Relaxed structures from a DFT study of Zn on Mo's site in free-standing monolayer 2H-MoTe2

They can include metastable forms and reference structures, such as a clean host or a free molecule. Learned potentials proposed many of the starting structures, and made any amorphous part.

A slab (Mo35Te72Zn, net moment 2 μB), relaxed in HSE06:
108
Lattice="21.0747 0 0 -10.5374 18.2512 0 0 0 20" pbc="T T F"
Te -6.966 14.152 8.134
Te -5.203 17.208 8.135
Te 7.035 2.023 8.225
Te 10.55 2.03 8.221
Te 14.063 2.021 8.241
Te 3.503 2.057 8.243
Te -1.758 5.119 8.218
Te 5.273 5.088 8.225
Te 8.787 5.068 8.228
Te 12.303 5.064 8.23
Te 15.818 5.062 8.241
Te 1.774 5.168 8.183
Te -3.514 8.123 8.223
Te -0.004 8.132 8.239
Te 3.516 8.137 8.219
Te 7.028 8.11 8.218
Te 10.542 8.107 8.228
Te 14.054 8.1 8.22
Te -5.26 11.138 8.217
Te 5.248 11.137 8.22
Te 8.768 11.141 8.225
Te 12.303 11.148 8.226
Te -1.754 11.157 8.215
Te 1.745 11.16 8.219
Te 6.949 14.131 8.182
Te -3.504 14.19 8.235
Te -0.002 14.192 8.215
Te 3.493 14.189 8.239
Te 10.508 14.19 8.245
Te -1.738 17.238 8.216
Te 1.746 17.234 8.223
Te 5.226 17.215 8.219
Te 17.597 2.008 8.278
Te 0.053 2.175 8.257
Te 8.683 17.118 8.259
Te -8.705 17.192 8.312
Mo 10.539 0.007 10.012
Mo 8.794 3.032 10.01
Mo 12.298 3.036 10.019
Mo 15.815 3.037 10.034
Mo 5.291 3.059 10.006
Mo -1.772 3.168 10.048
Mo 1.815 3.244 10.025
Mo -3.508 6.114 10.023
Mo 0.012 6.102 10.025
Mo 3.512 6.126 10.014
Mo 7.03 6.093 10.011
Mo 10.545 6.079 10.013
Mo 14.057 6.083 10.019
Mo -1.767 9.146 10.016
Mo 1.761 9.146 10.015
Mo 5.274 9.122 10.013
Mo 8.775 9.118 10.012
Mo 12.309 9.119 10.01
Mo 15.801 9.121 10.012
Mo 6.988 12.146 10.014
Mo 10.533 12.139 10.007
Mo -6.997 12.183 10.002
Mo -3.509 12.15 10.007
Mo -0.008 12.172 10.012
Mo 3.496 12.153 10.015
Mo -8.654 15.046 9.98
Mo 8.633 15.057 10.026
Mo -5.294 15.224 9.993
Mo -1.74 15.216 10.007
Mo 1.734 15.208 10.016
Mo 5.259 15.189 10.025
Mo -6.822 18.225 9.98
Mo -3.511 18.22 10.002
Mo 3.489 18.232 10.023
Mo 6.908 18.202 10.049
Zn 20.744 0.193 10.099
Te -8.794 17.244 11.576
Te 3.513 2.03 11.764
Te 7.031 2.017 11.786
Te 10.541 2.029 11.806
Te 14.049 2.02 11.81
Te 17.585 2.016 11.812
Te -1.763 5.147 11.846
Te 5.276 5.081 11.796
Te 8.785 5.066 11.795
Te 12.298 5.067 11.803
Te 15.812 5.074 11.809
Te -3.518 8.134 11.811
Te -0.003 8.142 11.798
Te 3.519 8.138 11.808
Te 7.03 8.109 11.805
Te 10.543 8.11 11.795
Te 14.051 8.108 11.807
Te -5.265 11.148 11.797
Te 5.249 11.134 11.808
Te 8.775 11.142 11.796
Te -1.759 11.164 11.808
Te 1.743 11.161 11.809
Te 12.306 11.154 11.787
Te -6.978 14.173 11.848
Te -3.515 14.197 11.769
Te -0.011 14.193 11.808
Te 3.485 14.183 11.798
Te 10.536 14.194 11.763
Te -5.227 17.209 11.847
Te -1.75 17.237 11.797
Te 1.734 17.231 11.811
Te 5.199 17.205 11.845
Te 0.055 2.243 11.866
Te 1.785 5.175 11.861
Te 6.947 14.117 11.862
Te 8.623 17.082 11.866

A slab (Mo35Te72Zn, net moment 4 μB), relaxed in HSE06:
108
Lattice="21.0747 0 0 -10.5374 18.2512 0 0 0 20" pbc="T T F"
Te 6.958 14.159 8.148
Te 5.204 17.198 8.148
Te 3.545 2.047 8.205
Te 7.043 2.029 8.216
Te 10.542 2.031 8.207
Te 14.048 2.016 8.219
Te 17.569 2.024 8.244
Te -0.029 2.191 8.198
Te 1.77 5.117 8.19
Te 5.279 5.085 8.216
Te 8.789 5.074 8.21
Te 12.299 5.069 8.216
Te 15.808 5.078 8.214
Te -1.761 5.153 8.153
Te -3.515 8.127 8.212
Te 0.006 8.13 8.221
Te 3.519 8.127 8.203
Te 7.03 8.115 8.206
Te 10.54 8.117 8.216
Te 14.05 8.112 8.204
Te -5.256 11.143 8.212
Te 5.257 11.141 8.207
Te -1.75 11.157 8.203
Te 1.751 11.157 8.204
Te 8.77 11.158 8.218
Te 12.302 11.151 8.214
Te -6.955 14.149 8.153
Te -3.494 14.192 8.221
Te 0 14.19 8.204
Te 3.498 14.187 8.227
Te 10.537 14.203 8.244
Te -8.654 17.131 8.199
Te -5.22 17.226 8.19
Te -1.74 17.235 8.204
Te 1.74 17.233 8.208
Te 8.745 17.216 8.394
Mo 3.641 0.023 9.997
Mo 10.537 0.005 9.999
Zn 0.76 0.439 9.993
Mo 8.798 3.047 9.999
Mo 12.293 3.034 9.999
Mo 1.841 3.142 9.997
Mo 5.288 3.053 9.998
Mo 15.793 3.054 9.999
Mo -1.8 3.225 9.998
Mo -3.498 6.102 9.999
Mo -0.01 6.09 9.998
Mo 3.515 6.118 9.998
Mo 7.038 6.096 9.999
Mo 10.542 6.086 9.999
Mo 14.056 6.095 9.999
Mo -1.759 9.143 9.999
Mo 1.77 9.141 9.999
Mo 5.273 9.122 9.999
Mo 8.774 9.129 9.999
Mo 12.307 9.125 9.999
Mo 15.799 9.122 9.999
Mo 3.503 12.149 9.999
Mo -7.002 12.17 9.999
Mo -3.498 12.157 9.999
Mo -0.001 12.167 9.999
Mo 6.99 12.177 9.999
Mo 10.541 12.15 9.999
Mo -8.644 15.079 9.998
Mo 8.64 15.056 10.001
Mo -5.269 15.197 9.998
Mo -1.736 15.214 9.999
Mo 1.736 15.211 9.999
Mo 5.275 15.213 10
Mo -3.482 18.236 9.998
Mo 3.503 18.216 9.999
Mo 6.822 18.206 10.001
Te 8.74 17.213 11.613
Te 3.544 2.046 11.789
Te 7.043 2.029 11.78
Te 10.542 2.031 11.791
Te 14.048 2.016 11.78
Te 17.569 2.025 11.755
Te -0.028 2.187 11.794
Te 1.77 5.116 11.806
Te 5.279 5.085 11.78
Te 8.789 5.074 11.787
Te 12.299 5.069 11.782
Te 15.808 5.078 11.785
Te -1.761 5.152 11.844
Te -3.515 8.127 11.787
Te 0.006 8.129 11.777
Te 3.519 8.126 11.794
Te 7.03 8.114 11.791
Te 10.54 8.116 11.782
Te 14.05 8.112 11.795
Te -5.256 11.144 11.787
Te 5.257 11.141 11.791
Te -1.75 11.157 11.795
Te 1.751 11.156 11.794
Te 8.77 11.158 11.78
Te 12.302 11.151 11.785
Te -6.956 14.15 11.844
Te -3.494 14.192 11.777
Te 0 14.19 11.794
Te 3.497 14.187 11.772
Te 10.538 14.203 11.755
Te -8.657 17.133 11.794
Te -5.222 17.226 11.806
Te -1.74 17.235 11.794
Te 1.739 17.233 11.791
Te 6.957 14.158 11.852
Te 5.203 17.197 11.852

A slab (Mo35Te72Zn, net moment 6 μB), relaxed in HSE06:
108
Lattice="21.0747 0 0 -10.5374 18.2512 0 0 0 20" pbc="T T F"
Te -1.758 5.172 8.138
Te 1.759 5.172 8.139
Te -6.938 14.143 8.139
Te 6.938 14.142 8.137
Te -5.18 17.189 8.14
Te 5.181 17.189 8.139
Te 7.028 2.02 8.217
Te 10.537 2.033 8.201
Te 14.047 2.02 8.215
Te 5.264 5.077 8.216
Te 8.778 5.068 8.218
Te 12.297 5.068 8.218
Te 15.812 5.077 8.216
Te -3.52 8.13 8.21
Te 0 8.144 8.22
Te 3.52 8.129 8.21
Te 7.029 8.109 8.201
Te 10.537 8.114 8.218
Te 14.046 8.109 8.201
Te -5.257 11.139 8.21
Te 5.257 11.139 8.21
Te -1.749 11.159 8.197
Te 1.749 11.158 8.197
Te 8.772 11.154 8.215
Te 12.303 11.154 8.215
Te -3.485 14.18 8.22
Te 0 14.188 8.198
Te 3.484 14.18 8.22
Te -1.738 17.236 8.211
Te 1.738 17.235 8.21
Te 3.496 2.018 8.27
Te 17.58 2.018 8.267
Te 0.001 2.166 8.299
Te 10.538 14.213 8.267
Te -8.661 17.169 8.293
Te 8.664 17.169 8.294
Mo 10.538 0.015 9.998
Mo 8.789 3.03 10
Mo 12.287 3.03 9.999
Mo 5.294 3.057 10.002
Mo 15.782 3.056 10
Mo -1.794 3.281 10.002
Mo 1.795 3.282 10.003
Mo -3.492 6.107 9.999
Mo 0 6.106 9.999
Mo 3.492 6.107 9.999
Mo 7.018 6.096 10
Mo 10.538 6.084 9.999
Mo 14.057 6.096 9.999
Mo 5.281 9.119 9.998
Mo 8.767 9.125 9.999
Mo 12.308 9.125 9.999
Mo 15.794 9.119 9.997
Mo -1.766 9.151 9.997
Mo 1.766 9.151 9.997
Mo -3.496 12.148 9.997
Mo 3.496 12.148 9.997
Mo 10.537 12.137 10
Mo -6.996 12.174 9.999
Mo 0 12.168 9.996
Mo 6.996 12.174 9.998
Mo -8.594 15.06 10.002
Mo 8.593 15.058 10.001
Mo -5.25 15.199 10
Mo -1.73 15.205 9.997
Mo 1.73 15.205 9.997
Mo 5.25 15.199 9.998
Mo -6.803 18.164 10.003
Mo -3.504 18.223 10
Mo 3.504 18.223 9.998
Mo 6.803 18.164 10.002
Zn 10.536 18.244 10.017
Te 3.496 2.018 11.737
Te 17.579 2.018 11.735
Te 0 2.174 11.716
Te 10.537 14.214 11.734
Te -8.658 17.166 11.719
Te 8.654 17.162 11.72
Te 7.03 2.02 11.784
Te 10.538 2.032 11.797
Te 14.046 2.019 11.783
Te 5.263 5.079 11.784
Te 8.779 5.068 11.781
Te 12.297 5.068 11.78
Te 15.812 5.078 11.783
Te -3.519 8.131 11.785
Te 0 8.147 11.775
Te 3.519 8.132 11.786
Te 7.028 8.11 11.796
Te 10.538 8.115 11.78
Te 14.047 8.11 11.796
Te -5.256 11.139 11.785
Te 5.256 11.139 11.785
Te -1.748 11.159 11.796
Te 1.749 11.159 11.795
Te 8.771 11.153 11.783
Te 12.303 11.153 11.783
Te -3.483 14.179 11.776
Te 0 14.187 11.796
Te 3.483 14.179 11.775
Te -1.736 17.234 11.786
Te 1.737 17.234 11.785
Te -1.759 5.176 11.861
Te 1.759 5.177 11.863
Te -6.936 14.14 11.861
Te 6.935 14.14 11.861
Te -5.177 17.187 11.862
Te 5.177 17.188 11.86

A slab (Mo35Te72Zn, net moment 2 μB), relaxed in HSE06:
108
Lattice="21.0747 0 0 -10.5374 18.2512 0 0 0 20" pbc="T T F"
Te -6.972 14.164 8.143
Te -5.216 17.208 8.144
Te 3.511 2.038 8.236
Te 7.034 2.019 8.216
Te 10.545 2.029 8.201
Te 14.055 2.02 8.205
Te 17.589 2.013 8.217
Te 0.053 2.219 8.174
Te -1.761 5.138 8.173
Te 5.275 5.083 8.209
Te 8.787 5.066 8.211
Te 12.301 5.066 8.207
Te 15.815 5.07 8.206
Te 1.782 5.172 8.152
Te -3.516 8.13 8.2
Te -0.002 8.139 8.213
Te 3.519 8.138 8.2
Te 7.03 8.109 8.202
Te 10.543 8.109 8.211
Te 14.053 8.104 8.201
Te -5.263 11.143 8.206
Te 5.249 11.135 8.2
Te 8.773 11.142 8.209
Te -1.757 11.161 8.199
Te 1.745 11.16 8.199
Te 12.306 11.151 8.215
Te 6.948 14.122 8.151
Te -3.51 14.194 8.231
Te -0.007 14.192 8.199
Te 3.488 14.183 8.212
Te 10.528 14.192 8.235
Te 8.641 17.095 8.172
Te -1.745 17.237 8.205
Te 1.738 17.231 8.199
Te 5.207 17.207 8.171
Te -8.757 17.224 8.375
Mo 10.539 0.007 9.994
Zn 20.776 0.172 9.952
Mo 8.795 3.032 9.995
Mo 12.299 3.035 9.992
Mo 15.815 3.036 9.987
Mo 5.291 3.058 9.996
Mo -1.773 3.171 9.982
Mo 1.816 3.243 9.989
Mo -3.507 6.113 9.991
Mo 0.012 6.102 9.99
Mo 3.513 6.126 9.994
Mo 7.03 6.092 9.995
Mo 10.546 6.079 9.994
Mo 14.058 6.083 9.993
Mo -1.766 9.146 9.994
Mo 1.762 9.146 9.994
Mo 5.274 9.122 9.994
Mo 8.776 9.118 9.995
Mo 12.309 9.118 9.995
Mo 15.801 9.12 9.995
Mo -3.509 12.15 9.996
Mo 6.989 12.146 9.993
Mo 10.534 12.14 9.995
Mo -6.997 12.181 9.997
Mo -0.007 12.171 9.995
Mo 3.497 12.153 9.994
Mo -8.654 15.047 10.002
Mo 8.636 15.057 9.988
Mo -5.293 15.223 10
Mo -1.739 15.215 9.996
Mo 1.734 15.208 9.993
Mo 5.259 15.189 9.989
Mo -6.821 18.223 10.003
Mo -3.51 18.22 9.997
Mo 3.49 18.232 9.99
Mo 6.904 18.201 9.981
Te -8.735 17.211 11.648
Te 17.594 2.009 11.749
Te 3.507 2.046 11.756
Te 7.034 2.021 11.777
Te 10.548 2.03 11.787
Te 14.059 2.02 11.775
Te 0.052 2.192 11.776
Te -1.759 5.128 11.803
Te 5.274 5.085 11.78
Te 8.787 5.067 11.779
Te 12.302 5.065 11.779
Te 15.817 5.065 11.775
Te 1.778 5.169 11.83
Te -3.515 8.126 11.786
Te -0.002 8.135 11.772
Te 3.518 8.137 11.788
Te 7.029 8.109 11.788
Te 10.543 8.108 11.778
Te 14.053 8.102 11.788
Te -5.262 11.141 11.787
Te 5.249 11.136 11.788
Te 8.771 11.142 11.78
Te 12.304 11.149 11.776
Te -1.755 11.159 11.791
Te 1.746 11.16 11.789
Te 6.95 14.128 11.829
Te -3.507 14.192 11.764
Te -0.004 14.192 11.791
Te 3.491 14.186 11.772
Te 10.519 14.192 11.755
Te 8.667 17.111 11.773
Te -1.741 17.238 11.787
Te 1.743 17.232 11.786
Te 5.217 17.21 11.802
Te -6.97 14.159 11.857
Te -5.21 17.208 11.856

A slab (Mo35Te72Zn, charge +2, net moment 4 μB), relaxed in HSE06:
108
Lattice="21.0747 0 0 -10.5374 18.2512 0 0 0 20" pbc="T T F"
Te 1.76 5.155 8.124
Te -5.192 17.196 8.127
Te 3.494 2.016 8.231
Te 7.023 2.021 8.217
Te 10.535 2.034 8.194
Te 14.034 2.027 8.219
Te 17.543 2.041 8.213
Te 5.263 5.073 8.21
Te 8.778 5.068 8.221
Te 12.29 5.071 8.21
Te 15.801 5.085 8.215
Te -1.768 5.15 8.155
Te -3.524 8.129 8.203
Te -0.004 8.127 8.228
Te 3.521 8.117 8.223
Te 7.03 8.106 8.194
Te 10.538 8.108 8.208
Te 14.043 8.108 8.203
Te -5.259 11.135 8.203
Te 5.263 11.14 8.205
Te 8.773 11.14 8.219
Te 12.305 11.141 8.214
Te -1.75 11.157 8.206
Te 1.754 11.157 8.198
Te -6.96 14.145 8.155
Te -3.5 14.184 8.229
Te 0.003 14.19 8.198
Te 3.507 14.191 8.232
Te 6.98 14.158 8.157
Te 10.54 14.172 8.212
Te -1.746 17.241 8.222
Te 1.742 17.239 8.206
Te 5.214 17.216 8.157
Te -0.003 2.184 8.302
Te -8.644 17.158 8.298
Te 8.69 17.187 8.286
Zn 0.014 0.002 10.004
Mo 10.543 0.027 10.001
Mo 17.388 0 10
Mo 8.784 3.02 10.001
Mo 12.272 3.041 10.001
Mo 5.271 3.052 10.001
Mo 15.79 3.055 10.001
Mo -1.862 3.226 10
Mo 1.838 3.273 10
Mo -3.499 6.112 10.001
Mo 0.018 6.059 10
Mo 3.478 6.058 10
Mo 7.004 6.094 10
Mo 10.54 6.086 10.001
Mo 14.046 6.091 10.001
Mo -1.775 9.136 10
Mo 1.761 9.145 10
Mo 5.296 9.118 10
Mo 8.772 9.106 10
Mo 12.297 9.118 10
Mo 15.795 9.12 10.001
Mo -3.512 12.145 10
Mo 3.508 12.143 10
Mo 10.542 12.147 10
Mo -6.994 12.165 10
Mo 0.007 12.171 10
Mo 7 12.173 9.999
Mo -8.675 15.027 10
Mo 8.696 15.059 9.999
Mo -5.28 15.234 10.001
Mo -1.735 15.204 10.001
Mo 1.733 15.216 10
Mo 5.296 15.225 9.999
Mo -6.786 18.209 10.001
Mo -3.548 18.228 10.001
Mo 3.506 18.227 10
Te -0.003 2.183 11.698
Te -8.645 17.157 11.703
Te 8.685 17.183 11.717
Te 3.493 2.017 11.77
Te 7.023 2.022 11.785
Te 10.536 2.034 11.808
Te 14.034 2.026 11.782
Te 17.543 2.04 11.788
Te 5.262 5.074 11.79
Te 8.778 5.068 11.78
Te 12.29 5.071 11.791
Te 15.801 5.085 11.786
Te -1.768 5.15 11.846
Te -3.524 8.129 11.798
Te -0.004 8.127 11.772
Te 3.521 8.117 11.777
Te 7.03 8.107 11.806
Te 10.537 8.108 11.792
Te 14.043 8.108 11.798
Te -5.259 11.135 11.798
Te 5.263 11.141 11.794
Te 8.772 11.141 11.78
Te 12.304 11.142 11.786
Te -1.749 11.157 11.794
Te 1.754 11.157 11.802
Te -6.962 14.145 11.845
Te -3.499 14.184 11.773
Te 0.004 14.19 11.803
Te 3.508 14.192 11.767
Te 6.98 14.158 11.84
Te 10.539 14.173 11.786
Te -1.745 17.24 11.779
Te 1.743 17.238 11.794
Te 5.214 17.215 11.842
Te 1.759 5.154 11.876
Te -5.193 17.196 11.875

A slab (Mo35Te72Zn, charge -1, net moment 3 μB), relaxed in r2SCAN+rVV10:
108
Lattice="21.2375 0 0 -10.6187 18.3922 0 0 0 20" pbc="T T F"
Te -7.03 14.29 8.137
Te 7.099 2.038 8.221
Te 10.635 2.043 8.205
Te 14.175 2.033 8.207
Te 17.745 2.015 8.232
Te 3.576 2.072 8.205
Te 0.08 2.15 8.23
Te -1.757 5.148 8.176
Te 5.322 5.133 8.215
Te 8.863 5.111 8.207
Te 12.404 5.106 8.211
Te 15.948 5.098 8.213
Te 1.801 5.188 8.17
Te -3.536 8.179 8.206
Te 0.002 8.19 8.217
Te 3.544 8.202 8.192
Te 7.087 8.181 8.206
Te 10.629 8.18 8.213
Te 14.166 8.17 8.2
Te -5.306 11.235 8.21
Te -1.771 11.242 8.196
Te 1.755 11.242 8.2
Te 5.286 11.222 8.2
Te 8.843 11.242 8.206
Te 12.396 11.252 8.215
Te 6.993 14.23 8.154
Te -3.534 14.307 8.225
Te -0.007 14.297 8.199
Te 3.508 14.288 8.209
Te 10.61 14.337 8.248
Te 8.703 17.237 8.189
Te 5.242 17.334 8.179
Te -5.261 17.356 8.163
Te -1.753 17.366 8.196
Te 1.753 17.361 8.201
Te -8.82 17.393 8.339
Mo 3.721 0.033 10
Zn 20.957 0.069 10
Mo 5.335 3.086 10
Mo 8.876 3.068 10
Mo 12.407 3.057 10
Mo 15.946 3.05 10
Mo -1.756 3.172 10
Mo 1.882 3.225 10
Mo -3.517 6.14 10
Mo 0.008 6.138 10
Mo 7.1 6.145 10
Mo 10.632 6.131 10
Mo 14.175 6.134 10
Mo 3.543 6.193 10
Mo -1.775 9.214 10
Mo 1.781 9.213 10
Mo 5.306 9.195 10
Mo 8.851 9.204 10
Mo 12.41 9.198 10
Mo 15.926 9.189 10
Mo -3.53 12.248 10
Mo 3.519 12.247 10
Mo 7.04 12.237 10
Mo -7.059 12.292 10
Mo -0.011 12.259 10
Mo 10.612 12.252 10
Mo -8.709 15.216 10
Mo 8.677 15.186 10
Mo -5.33 15.332 10
Mo -1.75 15.335 10
Mo 1.747 15.319 10
Mo 5.283 15.295 10
Mo 6.947 18.329 10
Mo -3.513 18.354 10
Mo 0.001 18.39 10
Mo 3.512 18.372 10
Te -8.821 17.393 11.661
Te 7.099 2.038 11.78
Te 10.635 2.043 11.795
Te 14.175 2.033 11.794
Te 17.745 2.015 11.769
Te 3.576 2.072 11.795
Te 0.08 2.15 11.77
Te -1.757 5.148 11.825
Te 5.322 5.132 11.786
Te 8.863 5.111 11.794
Te 12.404 5.106 11.79
Te 15.948 5.098 11.788
Te 1.801 5.188 11.831
Te -3.536 8.18 11.795
Te 0.002 8.19 11.784
Te 3.544 8.202 11.809
Te 7.087 8.181 11.795
Te 10.629 8.18 11.788
Te 14.166 8.17 11.801
Te -5.306 11.235 11.79
Te -1.771 11.242 11.805
Te 1.755 11.242 11.801
Te 5.286 11.222 11.8
Te 8.843 11.242 11.794
Te 12.396 11.252 11.786
Te 6.993 14.23 11.847
Te -3.534 14.307 11.775
Te -0.007 14.297 11.802
Te 3.508 14.288 11.791
Te 10.61 14.337 11.752
Te 8.704 17.237 11.812
Te 5.242 17.334 11.822
Te -5.261 17.355 11.837
Te -1.753 17.366 11.805
Te 1.753 17.361 11.8
Te -7.03 14.29 11.863

A slab (Mo35Te72Zn, charge -1, net moment 1 μB), relaxed in r2SCAN+rVV10:
108
Lattice="21.2375 0 0 -10.6187 18.3922 0 0 0 20" pbc="T T F"
Te 0.082 2.24 8.116
Te -1.763 5.176 8.142
Te 1.812 5.207 8.142
Te 6.984 14.211 8.111
Te -7.028 14.296 8.146
Te 8.686 17.194 8.105
Te 5.239 17.326 8.142
Te 3.57 2.044 8.215
Te 7.093 2.032 8.217
Te 10.631 2.042 8.19
Te 14.171 2.032 8.177
Te 17.744 2.022 8.174
Te 5.322 5.123 8.203
Te 8.861 5.106 8.196
Te 12.402 5.106 8.191
Te 15.945 5.106 8.181
Te -3.537 8.192 8.183
Te 0.003 8.204 8.192
Te 3.547 8.204 8.177
Te 7.088 8.176 8.193
Te 10.631 8.179 8.202
Te 14.166 8.173 8.186
Te -5.306 11.24 8.205
Te -1.772 11.25 8.184
Te 1.755 11.245 8.184
Te 5.287 11.217 8.186
Te 8.849 11.239 8.195
Te 12.402 11.253 8.211
Te -3.538 14.311 8.228
Te -0.011 14.3 8.186
Te 3.504 14.285 8.187
Te -5.283 17.351 8.182
Te -1.76 17.367 8.193
Te 1.751 17.361 8.182
Te 10.635 14.339 8.262
Te -8.923 17.422 8.464
Zn 20.821 0.216 9.855
Mo -1.743 3.171 9.937
Mo 6.974 18.324 9.934
Mo 3.714 0.013 10.041
Mo 10.624 0 9.987
Mo 15.952 3.05 9.957
Mo 5.331 3.084 9.997
Mo 8.875 3.064 9.991
Mo 12.41 3.055 9.979
Mo 1.864 3.239 9.969
Mo -3.522 6.149 9.971
Mo 7.098 6.141 9.989
Mo 10.633 6.127 9.986
Mo 14.176 6.13 9.979
Mo 0.011 6.151 9.97
Mo 3.548 6.194 9.985
Mo -1.773 9.217 9.983
Mo 1.78 9.215 9.983
Mo 5.308 9.193 9.987
Mo 8.849 9.2 9.989
Mo 12.413 9.195 9.991
Mo 15.929 9.187 9.987
Mo -3.527 12.247 9.996
Mo 3.52 12.247 9.983
Mo 7.041 12.238 9.984
Mo 10.613 12.241 9.997
Mo -7.054 12.29 10.003
Mo -0.008 12.262 9.988
Mo -8.678 15.198 10.039
Mo 8.65 15.168 9.966
Mo -5.327 15.327 10.017
Mo -1.746 15.335 9.996
Mo 1.749 15.321 9.982
Mo 5.289 15.289 9.968
Mo -3.517 18.354 10.003
Mo 3.524 18.373 9.971
Te 17.762 2.01 11.708
Te 0.078 2.138 11.721
Te 10.593 14.332 11.741
Te 8.777 17.245 11.72
Te -8.76 17.338 11.738
Te 7.098 2.04 11.777
Te 10.643 2.044 11.781
Te 14.19 2.033 11.762
Te 3.555 2.088 11.789
Te -1.757 5.137 11.777
Te 5.32 5.134 11.777
Te 8.864 5.11 11.782
Te 12.409 5.101 11.771
Te 15.954 5.089 11.758
Te 1.795 5.194 11.806
Te -3.532 8.175 11.778
Te 0.002 8.19 11.765
Te 3.543 8.203 11.794
Te 7.086 8.177 11.784
Te 10.629 8.175 11.775
Te 14.17 8.162 11.786
Te -5.298 11.224 11.785
Te -1.764 11.239 11.793
Te 1.759 11.243 11.786
Te 5.287 11.222 11.784
Te 8.838 11.237 11.784
Te 12.397 11.244 11.782
Te 6.988 14.231 11.833
Te -3.519 14.3 11.778
Te 0.003 14.298 11.791
Te 3.516 14.294 11.768
Te 5.279 17.34 11.775
Te -1.742 17.369 11.797
Te 1.769 17.365 11.779
Te -7.005 14.262 11.895
Te -5.241 17.348 11.86

A slab (Mo35Te72Zn, charge -1, net moment 3 μB), relaxed in r2SCAN+rVV10:
108
Lattice="21.2375 0 0 -10.6187 18.3922 0 0 0 20" pbc="T T F"
Te 3.562 2.057 8.143
Te -0.064 2.282 8.071
Te -8.675 17.196 8.07
Te 7.099 2.04 8.203
Te 10.63 2.042 8.223
Te 14.169 2.024 8.249
Te 5.317 5.127 8.203
Te 8.858 5.114 8.215
Te 12.395 5.104 8.237
Te 15.929 5.105 8.237
Te -1.797 5.209 8.161
Te 1.782 5.169 8.181
Te -3.543 8.196 8.225
Te 0.005 8.206 8.22
Te 3.546 8.201 8.204
Te 7.083 8.184 8.222
Te 10.618 8.182 8.236
Te 14.158 8.173 8.227
Te -5.292 11.225 8.225
Te -1.758 11.246 8.217
Te 5.306 11.242 8.237
Te 12.387 11.242 8.236
Te 1.772 11.251 8.222
Te 8.837 11.258 8.248
Te -7.005 14.23 8.159
Te -3.509 14.294 8.22
Te 0.011 14.301 8.222
Te 7.03 14.302 8.206
Te 5.283 17.33 8.207
Te -5.251 17.351 8.18
Te -1.743 17.362 8.204
Te 1.771 17.367 8.237
Te 17.716 2.009 8.291
Te 3.54 14.305 8.264
Te 10.598 14.338 8.291
Te 8.969 17.439 8.602
Zn 0.756 0.439 9.792
Mo 3.619 0.017 9.937
Mo 1.824 3.126 9.938
Mo 10.615 0 10.02
Mo 5.309 3.064 9.973
Mo 8.856 3.069 10.006
Mo 12.389 3.054 10.027
Mo 15.92 3.073 10.039
Mo -1.794 3.257 10
Mo 7.086 6.135 10.006
Mo 10.617 6.13 10.02
Mo 14.163 6.139 10.026
Mo -3.535 6.163 10.021
Mo -0.017 6.152 9.995
Mo 3.545 6.169 9.995
Mo -1.767 9.216 10.017
Mo 1.782 9.212 10.013
Mo 5.307 9.192 10.019
Mo 8.839 9.202 10.027
Mo 12.398 9.196 10.026
Mo 15.927 9.195 10.024
Mo -7.049 12.249 10.021
Mo 3.531 12.246 10.033
Mo 10.621 12.25 10.038
Mo -3.52 12.253 10.017
Mo 0.002 12.262 10.022
Mo 7.049 12.277 10.043
Mo -8.694 15.21 9.998
Mo -5.3 15.301 9.995
Mo -1.75 15.33 10.013
Mo 1.752 15.327 10.033
Mo -3.504 18.379 9.995
Mo 3.539 18.358 10.044
Mo 8.697 15.187 10.094
Mo 5.313 15.329 10.064
Mo 6.883 18.332 10.095
Te -0.048 2.128 11.741
Te -8.803 17.288 11.737
Te 3.529 2.037 11.752
Te 7.069 2.042 11.78
Te 10.609 2.045 11.813
Te 14.158 2.036 11.824
Te 17.735 2.064 11.798
Te 1.778 5.109 11.771
Te 5.303 5.1 11.779
Te 8.844 5.106 11.806
Te 12.389 5.107 11.813
Te 15.933 5.121 11.82
Te -1.772 5.195 11.849
Te -3.536 8.195 11.818
Te 0.01 8.185 11.797
Te 3.538 8.174 11.814
Te 7.076 8.165 11.813
Te 10.618 8.175 11.812
Te 14.16 8.175 11.824
Te -5.29 11.232 11.817
Te -1.762 11.244 11.821
Te 1.761 11.235 11.824
Te 5.295 11.218 11.827
Te 8.842 11.243 11.823
Te 12.401 11.238 11.82
Te -7.007 14.261 11.849
Te -3.525 14.308 11.797
Te -0.008 14.3 11.824
Te 3.513 14.29 11.824
Te 10.655 14.327 11.796
Te 8.748 17.311 11.791
Te -5.306 17.377 11.77
Te -1.771 17.369 11.814
Te 1.744 17.368 11.827
Te 7 14.251 11.93
Te 5.224 17.328 11.93
